Relaxed structures from a DFT study of interstitial Cu at the intrinsic stacking fault on (111) in Ge (Fd-3m)

They can include metastable forms, forms that only their symmetry keeps from distorting, and reference structures, such as a clean host or a free molecule. Many lattices were held, and may come from another functional. Learned potentials proposed many of the starting structures, and made any amorphous part.

A periodic cell with the fault and a point defect at one site (1 Cu and 192 Ge atoms, charge +1), relaxed in r2SCAN:
193
Lattice="12.0491 -6.9566 0 0 13.9131 0 0 0 26.2725" pbc="T T T"
Ge 6.02 -3.476 2.431
Ge 10.031 -3.472 2.426
Ge 4.015 0.001 2.433
Ge 8.028 0.004 2.431
Ge 12.047 0.002 2.434
Ge 2.005 3.482 2.432
Ge 6.026 3.483 2.43
Ge 10.038 3.479 2.435
Ge 4.014 6.959 2.435
Ge 8.03 6.958 2.435
Ge 12.044 6.957 2.432
Ge 2.005 10.432 2.43
Ge 8.027 -4.634 3.245
Ge 12.04 -4.632 3.234
Ge 6.024 -1.158 3.25
Ge 10.036 -1.155 3.245
Ge 4.018 2.323 3.239
Ge 2.006 12.751 3.239
Ge 8.03 2.321 3.252
Ge 12.047 2.321 3.251
Ge 2.007 5.8 3.25
Ge 6.022 5.799 3.251
Ge 10.039 5.798 3.25
Ge 4.014 9.278 3.251
Ge 8.02 -4.632 5.702
Ge 12.014 -4.617 5.689
Ge 6.025 -1.16 5.708
Ge 10.029 -1.152 5.702
Ge 4.03 2.329 5.696
Ge 8.029 2.321 5.711
Ge 12.044 2.317 5.711
Ge 2.006 5.803 5.709
Ge 6.023 5.802 5.711
Ge 10.035 5.796 5.709
Ge 4.012 9.277 5.71
Ge 2.006 12.736 5.696
Ge 1.991 1.17 6.42
Ge 4.02 -2.317 6.529
Ge 8.032 -2.318 6.53
Ge 12.039 -2.303 6.515
Ge 6.025 1.156 6.53
Ge 10.036 1.163 6.529
Ge 4.014 4.642 6.528
Ge 8.029 4.639 6.53
Ge 12.045 4.638 6.527
Ge 2.006 8.12 6.529
Ge 6.02 8.119 6.529
Ge 10.023 8.117 6.515
Ge 2.057 1.129 8.856
Ge 8.036 -2.322 8.988
Ge 12.027 -2.301 8.969
Ge 6.037 1.151 8.987
Ge 10.038 1.156 8.986
Ge 4.069 4.649 8.988
Ge 8.041 4.64 8.986
Ge 2.008 8.105 8.985
Ge 6.024 8.117 8.986
Ge 10.013 8.123 8.969
Ge 0.015 11.54 8.988
Ge 4.029 11.584 8.986
Ge 6.034 -3.483 9.818
Ge 10.044 -3.481 9.817
Ge 4.031 -0.01 9.808
Ge 8.041 -0.007 9.817
Ge 12.046 0.007 9.817
Ge 2.018 3.54 9.753
Ge 6.051 3.463 9.82
Ge 10.037 3.47 9.818
Ge 12.001 6.916 9.753
Ge 4.021 6.963 9.818
Ge 8.024 6.954 9.817
Ge 2.033 10.418 9.82
Cu 1.228 1.611 11.062
Ge 6.035 -3.484 12.293
Ge 10.046 -3.483 12.295
Ge 4.033 -0.011 12.303
Ge 8.042 -0.009 12.293
Ge 12.046 0.007 12.294
Ge 6.051 3.462 12.292
Ge 10.037 3.47 12.292
Ge 4.021 6.963 12.292
Ge 8.025 6.954 12.294
Ge 2.034 10.419 12.292
Ge 2.019 3.542 12.355
Ge 12 6.915 12.355
Ge 8.037 -2.324 13.126
Ge 12.028 -2.301 13.147
Ge 6.039 1.149 13.128
Ge 10.038 1.156 13.129
Ge 4.068 4.649 13.127
Ge 8.04 4.64 13.13
Ge 2.008 8.105 13.13
Ge 6.024 8.115 13.129
Ge 10.013 8.122 13.147
Ge 0.014 11.541 13.127
Ge 4.03 11.583 13.128
Ge 2.061 1.127 13.263
Ge 8.028 -2.318 15.602
Ge 12.033 -2.309 15.62
Ge 6.023 1.162 15.604
Ge 10.034 1.161 15.604
Ge 4.018 4.639 15.607
Ge 8.029 4.641 15.605
Ge 12.047 4.634 15.606
Ge 2.003 8.115 15.605
Ge 6.018 8.118 15.604
Ge 10.023 8.123 15.62
Ge 4.012 11.592 15.604
Ge 1.99 1.169 15.717
Ge 6.022 -3.476 16.427
Ge 10.03 -3.473 16.439
Ge 4.026 -0.007 16.44
Ge 8.029 0 16.427
Ge 12.042 0.009 16.433
Ge 2 3.51 16.446
Ge 6.025 3.478 16.429
Ge 10.035 3.479 16.426
Ge 12.017 6.947 16.445
Ge 4.012 6.96 16.426
Ge 8.02 6.957 16.434
Ge 2.007 10.433 16.429
Ge 10.033 -3.476 18.893
Ge 4.014 -0.001 18.896
Ge 8.028 0 18.884
Ge 12.043 0.004 18.888
Ge 2.004 3.487 18.901
Ge 6.021 3.479 18.886
Ge 10.037 3.479 18.884
Ge 4.012 6.957 18.884
Ge 8.025 6.956 18.889
Ge 12.037 6.953 18.9
Ge 2.004 10.434 18.886
Ge 6.02 10.436 18.883
Ge 12.043 -4.636 19.703
Ge 6.024 -1.161 19.704
Ge 10.036 -1.156 19.703
Ge 4.014 2.321 19.703
Ge 8.03 2.319 19.7
Ge 12.045 2.322 19.703
Ge 2.004 5.806 19.708
Ge 6.018 5.797 19.703
Ge 10.03 5.795 19.709
Ge 4.014 9.276 19.7
Ge 8.026 9.276 19.704
Ge 2.003 12.752 19.703
Ge 12.045 -4.637 22.162
Ge 6.021 -1.158 22.161
Ge 10.037 -1.157 22.161
Ge 4.012 2.32 22.162
Ge 8.029 2.319 22.159
Ge 12.045 2.321 22.161
Ge 2.004 5.801 22.164
Ge 6.02 5.797 22.161
Ge 10.035 5.796 22.164
Ge 4.013 9.276 22.158
Ge 8.028 9.276 22.161
Ge 2.004 12.754 22.161
Ge 4.013 -2.318 22.974
Ge 8.029 -2.317 22.975
Ge 12.046 -2.317 22.975
Ge 2.005 1.16 22.976
Ge 6.021 1.161 22.975
Ge 10.038 1.161 22.976
Ge 4.012 4.64 22.977
Ge 8.028 4.638 22.977
Ge 12.045 4.639 22.976
Ge 2.005 8.119 22.976
Ge 6.021 8.116 22.976
Ge 10.036 8.117 22.975
Ge 10.037 -5.796 25.433
Ge 4.013 -2.318 25.431
Ge 8.028 -2.316 25.431
Ge 12.046 -2.317 25.433
Ge 2.005 1.161 25.434
Ge 6.022 1.161 25.432
Ge 10.039 1.161 25.434
Ge 4.014 4.64 25.434
Ge 8.03 4.639 25.434
Ge 12.046 4.639 25.434
Ge 2.006 8.117 25.433
Ge 6.022 8.117 25.434
Ge 12.046 -6.955 26.247
Ge 6.021 -3.476 26.246
Ge 10.036 -3.475 26.243
Ge 4.015 0.001 26.247
Ge 8.03 0.003 26.247
Ge 2.006 3.48 26.247
Ge 6.023 3.48 26.246
Ge 10.039 3.48 26.25
Ge -0.001 6.959 26.249
Ge 4.015 6.959 26.25
Ge 8.03 6.957 26.25
Ge 2.006 10.435 26.246

A periodic cell with the fault and a point defect at one site (1 Cu and 192 Ge atoms, charge +1), relaxed in r2SCAN:
193
Lattice="12.0491 -6.9566 0 0 13.9131 0 0 0 26.2725" pbc="T T T"
Cu 1.962 1.128 1.593
Ge 10.029 -3.473 2.431
Ge 8.04 0.002 2.435
Ge 12.036 0.006 2.434
Ge 6.035 3.484 2.431
Ge 10.037 3.457 2.434
Ge 4.022 6.961 2.434
Ge 8.014 6.963 2.434
Ge 2.008 10.421 2.431
Ge 6.023 10.419 2.433
Ge 4.06 -0.024 2.46
Ge 2.01 3.527 2.46
Ge 11.98 6.916 2.473
Ge 8.033 -4.639 3.268
Ge 12.028 -4.633 3.281
Ge 6.068 -1.19 3.283
Ge 10.041 -1.161 3.268
Ge 4.036 2.329 3.281
Ge 8.029 2.313 3.269
Ge 2.004 5.849 3.283
Ge 6.019 5.796 3.269
Ge 9.974 5.758 3.29
Ge 0 9.276 3.268
Ge 4.015 9.275 3.268
Ge 2.003 12.732 3.281
Ge 8.03 -4.637 5.727
Ge 2.007 -1.156 5.743
Ge 6.023 -1.16 5.74
Ge 10.039 -1.159 5.726
Ge 0.002 2.316 5.743
Ge 4.013 2.317 5.743
Ge 8.033 2.318 5.727
Ge 2.006 5.797 5.74
Ge 6.024 5.798 5.727
Ge 10.036 5.795 5.745
Ge -0.001 9.273 5.727
Ge 4.015 9.274 5.726
Ge 10.036 -5.795 6.549
Ge 8.036 -2.321 6.549
Ge 12.045 -2.317 6.548
Ge 6.027 1.16 6.549
Ge 10.041 1.159 6.545
Ge 4.019 4.639 6.549
Ge 2.008 8.119 6.549
Ge 6.024 8.116 6.546
Ge -0.001 11.59 6.548
Ge 4.016 11.59 6.549
Ge 2.009 1.16 6.556
Ge 8.026 4.634 6.551
Ge 10.039 -5.796 9.005
Ge 4.015 -2.319 9.005
Ge 8.032 -2.319 9.005
Ge 12.047 -2.318 9.005
Ge 2.007 1.16 9.012
Ge 6.024 1.16 9.006
Ge 10.04 1.16 9.002
Ge 4.015 4.639 9.005
Ge 8.029 4.637 9.007
Ge 12.048 4.638 9.005
Ge 2.007 8.117 9.005
Ge 6.023 8.117 9.002
Ge 12.047 -6.956 9.825
Ge 6.024 -3.478 9.823
Ge 10.041 -3.478 9.825
Ge 4.017 0 9.825
Ge 8.033 0.001 9.823
Ge 2.007 3.481 9.825
Ge 6.023 3.478 9.826
Ge 10.04 3.478 9.823
Ge -0.001 6.958 9.823
Ge 4.016 6.958 9.823
Ge 8.031 6.957 9.823
Ge 2.008 10.436 9.825
Ge 6.025 -3.477 12.298
Ge 10.042 -3.477 12.299
Ge 0 0.002 12.3
Ge 4.018 0.001 12.3
Ge 8.034 0.002 12.298
Ge 2.009 3.481 12.3
Ge 6.025 3.48 12.3
Ge 10.042 3.48 12.298
Ge 0 6.959 12.298
Ge 4.017 6.959 12.298
Ge 8.033 6.958 12.298
Ge 2.009 10.437 12.299
Ge 10.04 -5.796 13.122
Ge 4.017 -2.318 13.122
Ge 8.032 -2.317 13.121
Ge 2.008 1.161 13.121
Ge 6.025 1.16 13.122
Ge 10.041 1.161 13.122
Ge -0.001 4.64 13.122
Ge 4.016 4.64 13.122
Ge 8.033 4.639 13.121
Ge 2.008 8.117 13.121
Ge 6.024 8.117 13.122
Ge -0.001 11.595 13.122
Ge 10.041 -5.795 15.597
Ge 4.017 -2.318 15.597
Ge 8.032 -2.317 15.596
Ge 2.009 1.161 15.597
Ge 6.026 1.161 15.597
Ge 10.042 1.161 15.597
Ge 0 4.64 15.597
Ge 4.017 4.64 15.597
Ge 8.034 4.64 15.596
Ge 2.009 8.117 15.596
Ge 6.025 8.118 15.597
Ge 0 11.596 15.597
Ge 6.026 -3.476 16.417
Ge 10.041 -3.475 16.414
Ge 0.001 0.002 16.415
Ge 4.018 0.002 16.415
Ge 8.034 0.002 16.416
Ge 2.009 3.481 16.415
Ge 6.027 3.481 16.414
Ge 10.042 3.481 16.416
Ge 0.001 6.959 16.417
Ge 4.018 6.959 16.416
Ge 8.034 6.959 16.416
Ge 2.009 10.436 16.414
Ge 6.025 -3.478 18.873
Ge 10.038 -3.476 18.869
Ge -0.001 0 18.871
Ge 4.018 0 18.871
Ge 8.033 0.001 18.873
Ge 2.008 3.481 18.871
Ge 6.028 3.481 18.87
Ge 10.041 3.479 18.873
Ge 0 6.958 18.873
Ge 4.017 6.958 18.873
Ge 8.033 6.958 18.873
Ge 2.008 10.432 18.869
Ge 8.033 -4.636 19.689
Ge 12.047 -4.635 19.681
Ge 2.009 -1.161 19.68
Ge 6.026 -1.158 19.689
Ge 10.041 -1.158 19.689
Ge 4.019 2.322 19.681
Ge 8.034 2.32 19.689
Ge 2.009 5.799 19.688
Ge 6.026 5.799 19.688
Ge 10.041 5.798 19.689
Ge 0 9.277 19.689
Ge 4.017 9.277 19.689
Ge 8.03 -4.637 22.148
Ge 12.032 -4.628 22.14
Ge 6.026 -1.16 22.148
Ge 10.039 -1.158 22.147
Ge 4.031 2.328 22.14
Ge 8.035 2.32 22.147
Ge 2.008 5.799 22.147
Ge 6.026 5.799 22.147
Ge 10.039 5.797 22.148
Ge -0.001 9.274 22.148
Ge 4.017 9.274 22.148
Ge 2.008 12.734 22.139
Ge 2.007 1.159 22.894
Ge 4.021 -2.32 22.967
Ge 8.034 -2.318 22.967
Ge 6.029 1.158 22.966
Ge 10.041 1.16 22.967
Ge 0 4.644 22.966
Ge 4.018 4.643 22.965
Ge 8.033 4.638 22.966
Ge 12.045 4.636 22.967
Ge 2.009 8.118 22.966
Ge 6.025 8.117 22.967
Ge 10.037 8.114 22.967
Ge 10.03 -5.785 25.427
Ge 8.027 -2.315 25.424
Ge 12.034 -2.315 25.426
Ge 2.011 1.162 25.354
Ge 6.038 1.172 25.425
Ge 10.042 1.159 25.425
Ge 4.034 4.643 25.424
Ge 8.039 4.641 25.424
Ge 2.009 8.109 25.424
Ge 6.025 8.116 25.425
Ge 0.006 11.578 25.427
Ge 4.012 11.578 25.426
Ge 6.027 -3.48 26.248
Ge 10.033 -3.472 26.249
Ge 4.035 -0.008 26.235
Ge 8.036 0 26.249
Ge 2.01 3.499 26.234
Ge 6.034 3.484 26.249
Ge 10.04 3.477 26.248
Ge 12.031 6.946 26.24
Ge 0 6.959 26.248
Ge 4.018 6.959 26.249
Ge 8.031 6.956 26.248
Ge 2.009 10.425 26.249

A periodic cell with the fault and a point defect at one site (1 Cu and 192 Ge atoms, charge +1), relaxed in r2SCAN:
193
Lattice="12.0491 -6.9566 0 0 13.9131 0 0 0 26.2725" pbc="T T T"
Ge 4.018 -0.096 0.005
Ge 8.085 -0.028 0.028
Ge 1.925 3.528 0.005
Ge 6.106 3.525 0.004
Ge 12.001 6.929 0.028
Ge 4.018 7.016 0.028
Ge 10.039 -3.476 2.447
Ge 12.046 0 2.447
Ge 10.042 3.48 2.447
Ge 8.035 6.956 2.447
Ge 2.009 10.432 2.447
Ge 6.023 10.432 2.447
Ge 4.017 -0.014 2.465
Ge 8.035 -0.001 2.479
Ge 1.995 3.486 2.466
Ge 6.037 3.485 2.465
Ge 4.017 6.959 2.479
Ge 12.047 6.955 2.479
Ge 8.033 -4.638 3.266
Ge 12.041 -4.635 3.281
Ge 6.028 -1.169 3.28
Ge 10.047 -1.162 3.278
Ge 4.017 2.319 3.254
Ge 8.042 2.322 3.281
Ge 2.002 5.804 3.281
Ge 6.032 5.804 3.281
Ge 10.036 5.794 3.278
Ge 0 9.276 3.266
Ge 4.017 9.282 3.278
Ge 2.007 12.745 3.28
Ge 8.032 -4.638 5.727
Ge 12.045 -4.638 5.738
Ge 6.025 -1.163 5.737
Ge 10.043 -1.162 5.736
Ge 4.015 2.318 5.721
Ge 8.035 2.319 5.737
Ge 2.006 5.799 5.737
Ge 6.026 5.799 5.737
Ge 10.038 5.795 5.735
Ge -0.001 9.275 5.727
Ge 4.016 9.278 5.736
Ge 2.007 12.75 5.737
Ge 8.035 -2.321 6.548
Ge 2.008 1.159 6.543
Ge 6.024 1.159 6.542
Ge 10.044 1.159 6.548
Ge 4.016 4.637 6.542
Ge 12.047 4.635 6.547
Ge 2.008 8.119 6.548
Ge 6.026 8.119 6.548
Ge 10.038 8.115 6.548
Ge 4.017 -2.319 6.553
Ge 0.001 4.637 6.552
Ge 8.032 4.637 6.553
Ge 8.032 -2.321 9.003
Ge 2.007 1.158 9
Ge 6.022 1.159 8.999
Ge 10.041 1.158 9.003
Ge -0.001 4.636 9.006
Ge 4.015 4.635 9
Ge 8.031 4.636 9.006
Ge 12.047 4.635 9.003
Ge 2.006 8.116 9.003
Ge 6.024 8.116 9.003
Ge 10.038 8.115 9.004
Ge 4.015 11.593 9.006
Ge 6.024 -3.479 9.823
Ge 10.04 -3.479 9.823
Ge -0.001 -0.001 9.819
Ge 4.015 0 9.821
Ge 8.031 0 9.818
Ge 2.008 3.477 9.821
Ge 6.023 3.477 9.821
Ge 10.04 3.477 9.822
Ge 0 6.956 9.822
Ge 4.016 6.955 9.818
Ge 8.031 6.955 9.823
Ge 2.007 10.434 9.822
Ge 6.024 -3.478 12.296
Ge 10.042 -3.478 12.296
Ge 0 0 12.294
Ge 4.016 0.001 12.296
Ge 8.032 0 12.293
Ge 2.009 3.478 12.295
Ge 6.024 3.478 12.296
Ge 10.041 3.478 12.296
Ge 0.001 6.956 12.296
Ge 4.017 6.956 12.293
Ge 8.033 6.956 12.296
Ge 2.009 10.435 12.296
Ge 4.016 -2.319 13.119
Ge 8.032 -2.319 13.117
Ge 2.007 1.159 13.118
Ge 6.023 1.159 13.118
Ge 10.04 1.158 13.116
Ge 0 4.637 13.119
Ge 4.016 4.637 13.118
Ge 8.031 4.636 13.119
Ge 2.008 8.115 13.116
Ge 6.023 8.115 13.116
Ge 10.04 8.115 13.117
Ge -0.001 11.594 13.117
Ge 10.041 -5.797 15.591
Ge 4.017 -2.318 15.595
Ge 8.032 -2.319 15.59
Ge 2.008 1.16 15.592
Ge 6.024 1.16 15.592
Ge 10.041 1.16 15.59
Ge 0.001 4.637 15.595
Ge 4.017 4.637 15.592
Ge 8.032 4.637 15.595
Ge 2.008 8.116 15.59
Ge 6.025 8.116 15.59
Ge 0 11.594 15.59
Ge 6.026 -3.479 16.41
Ge 10.041 -3.478 16.41
Ge 0.001 0 16.407
Ge 4.017 0.002 16.414
Ge 8.034 0.001 16.407
Ge 2.01 3.478 16.413
Ge 6.024 3.478 16.414
Ge 10.043 3.479 16.41
Ge 0 6.958 16.41
Ge 4.017 6.957 16.407
Ge 8.034 6.958 16.41
Ge 2.008 10.434 16.409
Ge 10.038 -3.478 18.865
Ge 0 0 18.861
Ge 4.016 0 18.871
Ge 8.032 0 18.861
Ge 12.047 0.002 18.866
Ge 2.008 3.478 18.87
Ge 6.024 3.478 18.871
Ge 10.043 3.479 18.866
Ge 4.016 6.956 18.861
Ge 8.034 6.959 18.865
Ge 2.007 10.432 18.865
Ge 6.025 10.432 18.866
Ge 8.033 -4.638 19.687
Ge 12.047 -4.638 19.676
Ge 6.027 -1.161 19.676
Ge 10.038 -1.158 19.678
Ge 4.016 2.319 19.693
Ge 8.036 2.318 19.677
Ge 2.007 5.8 19.676
Ge 6.026 5.801 19.676
Ge 10.043 5.799 19.678
Ge 0 9.276 19.687
Ge 4.016 9.273 19.678
Ge 2.006 12.752 19.676
Ge 8.033 -4.637 22.148
Ge 12.04 -4.64 22.133
Ge 6.031 -1.166 22.133
Ge 10.035 -1.156 22.136
Ge 8.042 2.316 22.134
Ge 2.006 5.806 22.133
Ge 6.027 5.807 22.133
Ge 10.046 5.8 22.136
Ge 0.001 9.276 22.148
Ge 4.016 9.27 22.136
Ge 2.001 12.747 22.132
Ge 4.016 2.319 22.16
Ge 12.047 -2.318 22.935
Ge 1.996 1.152 22.948
Ge 6.037 1.152 22.949
Ge 8.035 4.639 22.935
Ge 4.017 4.653 22.948
Ge 4.016 11.593 22.936
Ge 8.036 -2.319 22.967
Ge 10.044 1.157 22.967
Ge 12.047 4.638 22.967
Ge 2.01 8.118 22.967
Ge 6.024 8.119 22.967
Ge 10.04 8.114 22.967
Ge 10.036 -5.793 25.427
Ge 8.031 -2.326 25.427
Ge 11.998 -2.291 25.386
Ge 1.926 1.112 25.409
Ge 6.109 1.11 25.409
Ge 10.049 1.164 25.427
Ge 4.015 4.735 25.409
Ge 8.081 4.666 25.386
Ge 2.002 8.118 25.427
Ge 6.032 8.12 25.427
Ge 4.015 11.536 25.387
Ge 0.001 11.587 25.427
Cu 4.015 2.318 25.836
Ge 6.031 -3.481 26.26
Ge 10.035 -3.482 26.26
Ge 10.047 3.475 26.26
Ge 0.002 6.963 26.26
Ge 8.033 6.964 26.26
Ge 2.001 10.431 26.26

A periodic cell with the fault and a point defect at one site (1 Cu and 192 Ge atoms, charge +1), relaxed in r2SCAN:
193
Lattice="12.0491 -6.9566 0 0 13.9131 0 0 0 26.2725" pbc="T T T"
Ge 10.039 -3.477 2.432
Ge -0.001 -0.001 2.431
Ge 4.017 -0.019 2.425
Ge 8.035 -0.001 2.432
Ge 12.048 0.001 2.432
Ge 1.992 3.488 2.424
Ge 6.04 3.487 2.425
Ge 10.043 3.48 2.432
Ge 4.017 6.958 2.432
Ge 8.035 6.958 2.432
Ge 2.008 10.433 2.433
Ge 6.025 10.433 2.432
Ge 4.015 2.318 3.181
Ge 8.033 -4.637 3.251
Ge 12.045 -4.64 3.251
Ge 6.03 -1.162 3.251
Ge 10.042 -1.159 3.25
Ge 8.038 2.317 3.25
Ge 2.009 5.803 3.251
Ge 6.026 5.802 3.25
Ge 10.042 5.798 3.25
Ge 0.001 9.276 3.251
Ge 4.017 9.276 3.25
Ge 2.005 12.752 3.251
Ge 4.019 2.32 5.641
Ge 8.033 -4.637 5.71
Ge 12.038 -4.624 5.711
Ge 6.021 -1.175 5.71
Ge 10.035 -1.155 5.708
Ge 8.046 2.332 5.709
Ge 1.993 5.802 5.71
Ge 6.042 5.802 5.709
Ge 10.048 5.801 5.708
Ge 0 9.275 5.71
Ge 4.017 9.268 5.708
Ge 2.014 12.737 5.711
Ge 10.039 -5.796 6.532
Ge 8.035 -2.32 6.533
Ge 12.041 -2.312 6.532
Ge 1.989 1.148 6.522
Ge 6.044 1.151 6.518
Ge 10.044 1.159 6.533
Ge 8.043 4.644 6.533
Ge 4.019 4.658 6.519
Ge 2.008 8.119 6.533
Ge 6.026 8.118 6.533
Ge 0 11.593 6.532
Ge 4.019 11.584 6.533
Cu 3.967 2.29 8.156
Ge 8.03 -2.333 8.989
Ge 12.035 -2.313 8.985
Ge 1.939 1.12 9.025
Ge 6.067 1.135 9.013
Ge 10.047 1.163 8.989
Ge 8.044 4.644 8.985
Ge 12.046 4.618 8.988
Ge 4.016 4.687 9.013
Ge 1.994 8.121 8.989
Ge 6.03 8.12 8.989
Ge 10.022 8.123 8.988
Ge 4.015 11.579 8.985
Ge 10.04 -3.479 9.827
Ge 4.011 -0.023 9.839
Ge 8.074 -0.029 9.843
Ge 12.047 -0.001 9.827
Ge 1.985 3.485 9.839
Ge 6.043 3.489 9.838
Ge 10.038 3.474 9.827
Ge 11.985 6.92 9.848
Ge 4.012 7.007 9.843
Ge 8.027 6.956 9.827
Ge 2.007 10.434 9.827
Ge 6.023 10.434 9.827
Ge 6.025 -3.478 12.301
Ge 10.042 -3.479 12.301
Ge 4.017 0.003 12.316
Ge 8.034 -0.002 12.316
Ge 2.012 3.477 12.316
Ge 6.023 3.477 12.315
Ge 10.04 3.477 12.302
Ge 0 6.957 12.301
Ge 4.016 6.959 12.316
Ge 8.031 6.957 12.302
Ge 12.045 6.954 12.32
Ge 2.008 10.435 12.302
Ge 8.032 -2.324 13.131
Ge 12.046 -2.318 13.128
Ge 2.006 1.158 13.134
Ge 6.025 1.159 13.134
Ge 10.043 1.16 13.13
Ge 4.016 4.638 13.134
Ge 8.035 4.639 13.129
Ge 12.048 4.632 13.132
Ge 2.004 8.118 13.131
Ge 6.026 8.118 13.131
Ge 10.035 8.118 13.132
Ge 4.016 11.591 13.128
Ge 10.04 -5.796 15.607
Ge 4.017 -2.319 15.605
Ge 8.033 -2.32 15.606
Ge 2.007 1.159 15.61
Ge 6.026 1.16 15.61
Ge 10.042 1.16 15.606
Ge 0 4.638 15.605
Ge 4.017 4.639 15.61
Ge 8.033 4.638 15.605
Ge 2.007 8.117 15.606
Ge 6.025 8.117 15.606
Ge 0 11.593 15.607
Ge 6.025 -3.478 16.425
Ge 10.042 -3.477 16.426
Ge -0.001 -0.001 16.425
Ge 4.017 0 16.426
Ge 8.035 0 16.425
Ge 2.008 3.479 16.426
Ge 6.027 3.48 16.426
Ge 10.042 3.479 16.426
Ge 0.001 6.957 16.425
Ge 4.017 6.959 16.425
Ge 8.033 6.957 16.426
Ge 2.01 10.435 16.426
Ge 6.025 -3.478 18.882
Ge 10.041 -3.477 18.882
Ge 0 0 18.882
Ge 4.016 0 18.882
Ge 8.033 0 18.882
Ge 2.008 3.479 18.882
Ge 6.025 3.479 18.883
Ge 10.041 3.479 18.882
Ge 0 6.957 18.882
Ge 4.017 6.957 18.882
Ge 8.033 6.957 18.882
Ge 2.009 10.435 18.882
Ge 8.034 -4.637 19.697
Ge 2.009 -1.159 19.697
Ge 6.026 -1.159 19.697
Ge 10.041 -1.158 19.697
Ge 0 2.32 19.697
Ge 4.017 2.32 19.697
Ge 8.034 2.319 19.697
Ge 2.009 5.798 19.697
Ge 6.025 5.798 19.697
Ge 10.042 5.798 19.697
Ge 0.001 9.276 19.697
Ge 4.017 9.276 19.697
Ge 8.033 -4.637 22.155
Ge 2.009 -1.159 22.155
Ge 6.025 -1.159 22.155
Ge 10.041 -1.158 22.155
Ge 0 2.32 22.155
Ge 4.017 2.319 22.155
Ge 8.034 2.319 22.155
Ge 2.009 5.798 22.155
Ge 6.025 5.798 22.155
Ge 10.042 5.798 22.155
Ge 0.001 9.276 22.155
Ge 4.017 9.275 22.155
Ge 10.042 -5.796 22.971
Ge 4.017 -2.319 22.969
Ge 8.034 -2.318 22.971
Ge 2.009 1.16 22.97
Ge 6.026 1.16 22.97
Ge 10.042 1.161 22.972
Ge 0 4.639 22.969
Ge 4.017 4.639 22.97
Ge 8.035 4.639 22.969
Ge 2.009 8.117 22.971
Ge 6.026 8.117 22.971
Ge 0.001 11.595 22.971
Ge 10.041 -5.796 25.43
Ge 8.033 -2.319 25.43
Ge 12.047 -2.317 25.427
Ge 2.008 1.159 25.428
Ge 6.026 1.159 25.428
Ge 10.042 1.16 25.43
Ge 4.017 4.639 25.428
Ge 8.036 4.64 25.427
Ge 2.008 8.116 25.43
Ge 6.025 8.116 25.43
Ge 0.001 11.595 25.43
Ge 4.017 11.591 25.427
Ge 6.026 -3.478 26.246
Ge 10.041 -3.478 26.246
Ge 0 0.001 26.245
Ge 4.017 -0.002 26.239
Ge 8.034 0.001 26.246
Ge 2.007 3.48 26.239
Ge 6.028 3.48 26.238
Ge 10.042 3.479 26.246
Ge 0.001 6.958 26.246
Ge 4.017 6.958 26.246
Ge 8.034 6.958 26.246
Ge 2.009 10.435 26.246
